Relaxed structures: Fm-3m Al(100) on I4mm BaSrTi2O6(110) [perovskite (100)]

4 cells of Al(100) on 1 of BaSrTi2O6(110), with [01-1] along [1-11]; the film is strained by −0.4% and −0.9% in the plane and +0.8% along its normal. The learned potential PET-MAD placed the film on the substrate, for up to three pairs of terminations. DFT then relaxed up to 6 Å on each side of the interface, with the rest of the substrate held and the rest of the film rigid, and the same atoms of each slab alone.

The interface (Al24Ba5O30Sr5Ti10), relaxed in r2SCAN+rVV10:
74
Lattice="5.5915 0 0 -0.0288 5.5914 0 0 0 43.2" pbc="T T F"
O 2.719 0.034 6.714
Ba 2.768 2.816 6.703
O 5.54 2.867 6.714
Sr 0 0.008 6.988
Ti 2.793 0.007 8.611
O 4.146 1.434 8.622
O 1.347 1.451 8.639
Ti -0.013 2.805 8.611
O 4.117 4.235 8.636
O 1.335 4.23 8.655
O 2.752 0.059 10.641
O 5.513 2.838 10.641
Ba 5.572 0.024 10.668
Sr 2.778 2.807 10.664
O 1.331 1.457 12.597
O 4.134 1.45 12.592
Ti -0.013 2.795 12.597
O 1.324 4.246 12.602
O 4.112 4.253 12.597
Ti 2.768 5.59 12.597
O 2.739 0.049 14.569
Sr 5.584 0.007 14.569
Ba 2.758 2.819 14.569
O 5.528 2.852 14.569
O 1.331 1.457 16.541
O 4.134 1.45 16.546
Ti -0.013 2.795 16.541
O 1.324 4.246 16.536
O 4.112 4.253 16.541
Ti 2.768 5.59 16.541
Ba 5.568 0.024 18.513
O 2.747 0.056 18.513
Sr 2.774 2.803 18.513
O 5.521 2.845 18.513
Ti 2.766 0.031 20.454
O 1.348 1.44 20.507
O 4.148 1.435 20.508
Ti 5.548 2.828 20.454
O 1.333 4.236 20.51
O 4.129 4.236 20.507
Sr 5.556 0.038 22.377
Ba 2.745 2.833 22.439
O 2.756 0.039 22.479
O 5.538 2.835 22.479
Ti 2.758 0.039 24.376
Ti 5.539 2.835 24.376
O 1.336 1.42 24.514
O 4.156 1.429 24.522
O 1.332 4.239 24.522
O 4.151 4.25 24.514
Al 1.352 1.434 26.421
Al 4.146 1.44 26.43
Al 1.344 4.228 26.43
Al 4.138 4.234 26.421
Al 5.556 0.038 28.381
Al 2.746 2.834 28.389
Al 2.76 0.038 28.478
Al 5.542 2.834 28.479
Al 1.355 1.436 30.503
Al 4.152 1.436 30.505
Al 1.34 4.233 30.505
Al 4.137 4.232 30.503
Al 2.76 0.038 32.543
Al 5.556 0.038 32.543
Al 2.746 2.834 32.543
Al 5.542 2.834 32.543
Al 1.353 1.435 34.567
Al 4.149 1.435 34.567
Al 1.339 4.231 34.567
Al 4.135 4.231 34.567
Al 2.759 0.036 36.606
Al 5.554 0.036 36.606
Al 2.744 2.832 36.606
Al 5.54 2.832 36.606

The strained slab of Fm-3m Al(100) alone (Al24), relaxed in r2SCAN+rVV10:
24
Lattice="5.5915 0 0 -0.0288 5.5914 0 0 0 24" pbc="T T F"
Al 1.362 1.437 6.864
Al 4.158 1.437 6.864
Al 1.348 4.232 6.864
Al 4.144 4.232 6.864
Al 2.767 0.039 8.89
Al 5.563 0.039 8.89
Al 2.753 2.834 8.89
Al 5.549 2.834 8.89
Al 1.363 1.437 10.957
Al 4.158 1.437 10.957
Al 1.348 4.232 10.957
Al 4.144 4.232 10.957
Al 2.768 0.039 13.014
Al 5.564 0.039 13.014
Al 2.753 2.835 13.014
Al 5.549 2.835 13.014
Al 1.361 1.436 15.038
Al 4.156 1.436 15.038
Al 1.346 4.231 15.038
Al 4.142 4.231 15.038
Al 2.766 0.036 17.076
Al 5.562 0.036 17.076
Al 2.752 2.832 17.076
Al 5.547 2.832 17.076

The interface (Al24Ba5O30Sr5Ti10), relaxed in r2SCAN+rVV10:
74
Lattice="5.5915 0 0 -0.0288 5.5914 0 0 0 44.8" pbc="T T F"
O 4.052 1.434 7.047
O 1.266 4.208 7.041
O 1.283 1.476 7.053
O 4.03 4.243 7.059
Ti 2.86 0.03 7.159
Ti 0.057 2.826 7.157
Sr 2.8 2.828 8.881
O 2.732 0.042 9.018
Ba 5.584 0.033 8.96
O 5.501 2.837 9.016
Ti 2.846 0.019 11.011
O 1.296 1.448 11.001
O 4.104 1.436 10.983
Ti 0.034 2.813 11.01
O 1.292 4.233 10.999
O 4.089 4.256 10.99
O 2.739 0.049 12.956
Sr 5.584 0.007 12.956
Ba 2.758 2.819 12.956
O 5.528 2.852 12.956
O 1.331 1.457 14.927
O 4.134 1.45 14.932
Ti -0.013 2.795 14.927
O 1.324 4.246 14.922
O 4.112 4.253 14.927
Ti 2.768 5.59 14.927
Ba 5.568 0.024 16.899
O 2.747 0.056 16.899
Sr 2.774 2.803 16.899
O 5.521 2.845 16.899
O 1.331 1.457 18.871
O 4.134 1.45 18.866
Ti -0.013 2.795 18.871
O 1.324 4.246 18.876
O 4.112 4.253 18.871
Ti 2.768 5.59 18.871
Sr 5.57 0.023 20.793
Ba 2.752 2.825 20.817
O 2.755 0.04 20.887
O 5.537 2.836 20.887
Ti 2.76 0.036 22.784
Ti 5.541 2.831 22.784
O 1.359 1.439 22.859
O 4.143 1.441 22.865
O 1.346 4.224 22.861
O 4.131 4.225 22.858
Sr 2.744 2.834 24.54
Ba 5.555 0.036 24.653
O 2.759 0.032 24.992
O 5.543 2.833 24.992
Al 2.76 0.033 26.812
Al 5.542 2.832 26.812
Al 2.747 2.827 27.75
Al 5.556 0.034 27.827
Al 1.363 1.437 29.643
Al 4.145 1.436 29.639
Al 1.348 4.22 29.637
Al 4.131 4.219 29.643
Al 2.761 0.032 31.648
Al 5.543 2.828 31.648
Al 5.557 0.032 31.703
Al 2.747 2.828 31.708
Al 1.356 1.43 33.733
Al 4.152 1.43 33.733
Al 1.341 4.226 33.733
Al 4.137 4.226 33.733
Al 2.759 0.031 35.757
Al 5.555 0.031 35.757
Al 2.744 2.827 35.757
Al 5.54 2.827 35.757
Al 1.354 1.427 37.796
Al 4.15 1.427 37.796
Al 1.34 4.223 37.796
Al 4.135 4.223 37.796
